Relaxed structures: R-3m RbLaO2(10-14) on Fd-3m Si(110)

2 cells of RbLaO2(10-14) on 3 of Si(110), with [1-210] along [1-10]; the film is strained by +4.7% and +3.2% in the plane and −2.7% along its normal. The learned potential PET-MAD placed the film on the substrate, for up to three pairs of terminations. DFT then relaxed up to 6 Å on each side of the interface, with the rest of the substrate held and the rest of the film rigid, and the same atoms of each slab alone.

The interface (6 H, 14 La, 28 O, 14 Rb and 72 Si atoms), relaxed in r2SCAN+rVV10:
134
Lattice="3.8403 0 0 0 16.293 0 0 0 56" pbc="T T F"
H 0.008 2.223 7.581
H 1.932 4.58 7.581
H 0.008 7.654 7.581
H 1.932 10.011 7.581
H 0.008 13.085 7.581
H 1.932 15.443 7.581
Si 1.927 0.02 8.796
Si 0.008 1.355 8.797
Si 1.927 5.451 8.796
Si 0.008 6.786 8.797
Si 1.927 10.882 8.796
Si 0.008 12.217 8.797
Si 0.006 2.723 10.697
Si 1.927 4.077 10.695
Si 0.006 8.154 10.697
Si 1.927 9.508 10.695
Si 0.006 13.585 10.697
Si 1.927 14.939 10.695
Si 1.922 0.004 12.611
Si 0.004 1.359 12.609
Si 1.922 5.435 12.611
Si 0.004 6.79 12.609
Si 1.922 10.866 12.611
Si 0.004 12.221 12.609
Si 0 2.716 14.524
Si 1.92 4.073 14.524
Si 0 8.146 14.524
Si 1.92 9.504 14.524
Si 0 13.578 14.524
Si 1.92 14.935 14.524
Si 1.92 0 16.444
Si 0 1.358 16.444
Si 1.92 5.431 16.444
Si 0 6.789 16.444
Si 1.92 10.862 16.444
Si 0 12.22 16.444
Si 0 2.716 18.364
Si 1.92 4.073 18.364
Si 0 8.146 18.364
Si 1.92 9.504 18.364
Si 0 13.578 18.364
Si 1.92 14.935 18.364
Si 1.92 0 20.284
Si 0 1.358 20.284
Si 1.92 5.431 20.284
Si 0 6.789 20.284
Si 1.92 10.862 20.284
Si 0 12.22 20.284
Si 0 2.716 22.204
Si 1.92 4.073 22.204
Si 0 8.146 22.204
Si 1.92 9.504 22.204
Si 0 13.578 22.204
Si 1.92 14.935 22.204
Si 1.92 0 24.125
Si 0 1.358 24.125
Si 1.92 5.431 24.125
Si 0 6.789 24.125
Si 1.92 10.862 24.125
Si 0 12.22 24.125
Si 0.017 2.749 26
Si 1.915 4.099 26.043
Si 1.839 9.428 26.029
Si 0.063 13.63 26.023
Si 2.009 15.002 26.071
Si 3.749 8.035 26.166
Si 1.838 10.851 27.874
Si 3.767 12.192 27.891
Si 2.225 0.145 27.954
Si 0.342 1.546 27.978
Si 1.699 5.225 28.111
Si 3.638 6.635 28.206
Si 3.759 14.024 29.296
Si 1.237 3.22 29.518
Si 1.71 9.63 29.814
Si 1.844 15.171 29.912
Si 3.61 8.217 30.016
Si 3.233 2.608 30.813
O 3.585 7.596 31.618
Rb 1.422 5.255 32.032
Rb 1.747 12.627 32.123
O 3.172 2.99 32.468
La 1.42 0.702 32.576
La 1.627 9.062 32.663
O 3.332 15.882 32.939
O 3.554 10.409 32.976
O 1.445 1.454 34.925
O 1.603 9.178 35.014
La 3.371 2.887 35.108
Rb 3.457 6.744 35.23
Rb 3.562 14.767 35.232
La 3.5 10.858 35.265
O 1.487 4.527 35.389
O 1.576 12.406 35.421
O 3.445 3.011 37.611
O 3.445 11.158 37.611
Rb 1.521 0.555 37.82
La 1.523 4.623 37.816
Rb 1.521 8.701 37.82
La 1.523 12.769 37.816
O 3.439 6.237 38.022
O 3.439 14.383 38.022
O 1.525 4.874 40.226
O 1.525 13.02 40.226
Rb 3.441 2.417 40.435
La 3.443 6.486 40.431
Rb 3.441 10.564 40.435
La 3.443 14.632 40.431
O 1.519 8.1 40.638
O 1.519 16.246 40.638
O 3.445 6.737 42.841
O 3.445 14.883 42.841
La 1.523 0.202 43.046
La 1.523 8.348 43.046
Rb 1.521 4.28 43.051
Rb 1.521 12.427 43.051
O 3.439 1.816 43.253
O 3.439 9.962 43.253
O 1.524 0.434 45.476
O 1.524 8.58 45.476
Rb 3.444 6.176 45.631
Rb 3.444 14.322 45.631
La 3.438 2.015 45.696
La 3.438 10.162 45.696
O 1.518 3.645 45.88
O 1.518 11.791 45.88
O 3.443 2.285 48.024
O 3.443 10.431 48.024
La 1.515 3.984 48.166
La 1.515 12.131 48.166
O 3.435 5.396 48.264
O 3.435 13.542 48.264
Rb 1.528 8.04 48.437
Rb 1.528 16.187 48.437

The strained slab of R-3m RbLaO2(10-14) alone (14 La, 28 O and 14 Rb atoms), relaxed in r2SCAN+rVV10:
56
Lattice="3.8403 0 0 0 16.293 0 0 0 30.24" pbc="T T F"
Rb 1.526 4.902 7.154
Rb 1.531 13.045 7.155
O 3.446 7.561 7.273
O 3.445 15.709 7.273
La 1.526 0.829 7.377
La 1.527 8.975 7.377
O 3.445 2.511 7.511
O 3.445 10.657 7.512
O 1.526 1.144 9.658
O 1.526 9.289 9.658
La 3.446 2.781 9.859
Rb 3.45 6.792 9.911
La 3.447 10.927 9.86
Rb 3.449 14.942 9.912
O 1.527 4.359 10.062
O 1.528 12.505 10.062
O 3.448 2.993 12.295
O 3.448 11.139 12.295
Rb 1.525 0.536 12.505
La 1.526 4.604 12.5
Rb 1.525 8.683 12.505
La 1.526 12.751 12.5
O 3.443 6.218 12.707
O 3.443 14.365 12.707
O 1.528 4.855 14.911
O 1.528 13.002 14.911
Rb 3.445 2.399 15.12
La 3.447 6.467 15.116
Rb 3.445 10.546 15.12
La 3.447 14.614 15.116
O 1.522 8.081 15.322
O 1.522 16.228 15.322
O 3.448 6.718 17.526
O 3.448 14.865 17.526
La 1.526 0.183 17.731
Rb 1.525 4.262 17.735
La 1.526 8.33 17.731
Rb 1.525 12.408 17.735
O 3.443 1.797 17.938
O 3.443 9.944 17.938
O 1.528 0.415 20.161
O 1.528 8.562 20.161
Rb 3.448 6.157 20.316
Rb 3.448 14.303 20.316
La 3.442 1.997 20.38
La 3.442 10.143 20.38
O 1.522 3.627 20.565
O 1.522 11.773 20.565
O 3.447 2.267 22.708
O 3.447 10.413 22.708
La 1.518 3.966 22.85
O 3.439 5.377 22.949
La 1.518 12.112 22.85
O 3.439 13.524 22.949
Rb 1.532 8.022 23.122
Rb 1.532 16.168 23.122
